Relaxed surfaces of NHf5C4 (R-3m)

Miller indices refer to the conventional cell with roughly a = 3.3 Å, c = 40.0 Å. A slab's termination, or an adsorbate's site, needn't be the most stable one. Unless it was free, the lattice is the bulk crystal's, which may come from another functional.

A (1 0 -1 10) slab (16 C, 20 Hf and 4 N atoms), relaxed in RPBE:
40
Lattice="3.2991 0 0 0 16.4739 0 0 0 22.0586" pbc="T T F"
C 0 3.323 7.499
C 0 13.134 7.497
C 0 16.461 7.491
Hf 1.65 1.63 7.607
Hf 1.65 4.899 7.642
N 0 6.591 7.587
C 0 9.801 7.561
Hf 1.65 11.515 7.618
Hf 1.65 14.809 7.602
Hf 1.65 8.232 7.693
C 1.65 1.635 9.848
C 1.65 4.951 9.844
N 1.65 8.215 9.842
C 1.65 14.803 9.844
Hf 0 3.252 9.893
Hf 0 6.518 9.911
Hf 0 9.913 9.885
C 1.65 11.483 9.859
Hf 0 13.183 9.865
Hf 0 16.457 9.872
Hf 1.65 11.564 12.148
Hf 1.65 1.625 12.186
C 0 3.279 12.214
Hf 1.65 4.899 12.194
C 0 6.6 12.2
Hf 1.65 8.169 12.174
N 0 9.867 12.217
C 0 13.131 12.215
Hf 1.65 14.83 12.165
C 0 16.447 12.211
Hf 0 6.568 14.44
Hf 0 9.85 14.366
Hf 0 13.183 14.417
Hf 0 3.273 14.457
C 1.65 8.281 14.497
N 1.65 11.491 14.471
Hf 0 16.452 14.452
C 1.65 1.621 14.568
C 1.65 4.948 14.562
C 1.65 14.759 14.559

A (1 0 -1 10) slab with H added as an adsorbate (32 C, 1 H, 40 Hf and 8 N atoms), relaxed in RPBE with the first 40 atoms held:
81
Lattice="6.5983 0 0 0 16.4739 0 0 0 22.0586" pbc="T T F"
C 0 3.323 6.249
C 3.299 3.323 6.249
C 0 13.134 6.247
C 3.299 13.134 6.247
C 0 16.461 6.241
C 3.299 16.461 6.241
N 0 6.591 6.337
N 3.299 6.591 6.337
C 0 9.801 6.311
C 3.299 9.801 6.311
Hf 1.65 1.63 6.357
Hf 4.949 1.63 6.357
Hf 1.65 4.899 6.392
Hf 4.949 4.899 6.392
Hf 1.65 8.232 6.443
Hf 4.949 8.232 6.443
Hf 1.65 11.515 6.368
Hf 4.949 11.515 6.368
Hf 1.65 14.809 6.352
Hf 4.949 14.809 6.352
C 1.65 1.635 8.598
C 4.949 1.635 8.598
Hf 0 3.252 8.643
Hf 3.299 3.252 8.643
C 1.65 4.951 8.594
C 4.949 4.951 8.594
N 1.65 8.215 8.592
N 4.949 8.215 8.592
Hf 0 9.913 8.635
Hf 3.299 9.913 8.635
C 1.65 11.483 8.609
C 4.949 11.483 8.609
Hf 0 13.183 8.615
Hf 3.299 13.183 8.615
C 1.65 14.803 8.594
C 4.949 14.803 8.594
Hf 0 16.457 8.622
Hf 3.299 16.457 8.622
Hf 0 6.518 8.661
Hf 3.299 6.518 8.661
Hf 1.65 1.628 10.946
Hf 4.949 1.625 10.937
Hf 1.65 4.914 10.939
Hf 4.949 4.921 10.927
C 0 6.601 10.948
C 3.299 6.601 10.948
Hf 1.65 8.174 10.918
Hf 4.949 8.176 10.918
Hf 1.65 11.556 10.895
Hf 4.949 11.555 10.895
Hf 1.65 14.816 10.911
Hf 4.949 14.809 10.901
C 0.003 3.278 10.972
C 3.296 3.278 10.972
N 3.3 9.869 10.962
N 6.597 9.869 10.962
C 0 13.13 10.962
C 3.299 13.13 10.962
C 0.004 16.448 10.971
C 3.295 16.448 10.971
Hf 0 9.848 13.115
Hf 3.299 9.848 13.115
Hf 3.331 3.315 13.189
Hf 6.567 3.315 13.189
Hf 0.002 6.581 13.185
Hf 3.297 6.581 13.185
N 1.65 11.49 13.224
N 4.949 11.492 13.227
Hf 0.002 13.166 13.161
Hf 3.297 13.166 13.161
Hf 3.331 16.411 13.186
Hf 6.566 16.411 13.186
C 4.949 1.618 13.314
C 4.949 4.949 13.31
C 1.65 4.956 13.315
C 1.65 8.283 13.251
C 4.949 8.281 13.253
C 1.65 14.748 13.311
C 4.949 14.755 13.309
C 1.65 1.616 13.368
H 1.65 1.685 14.493
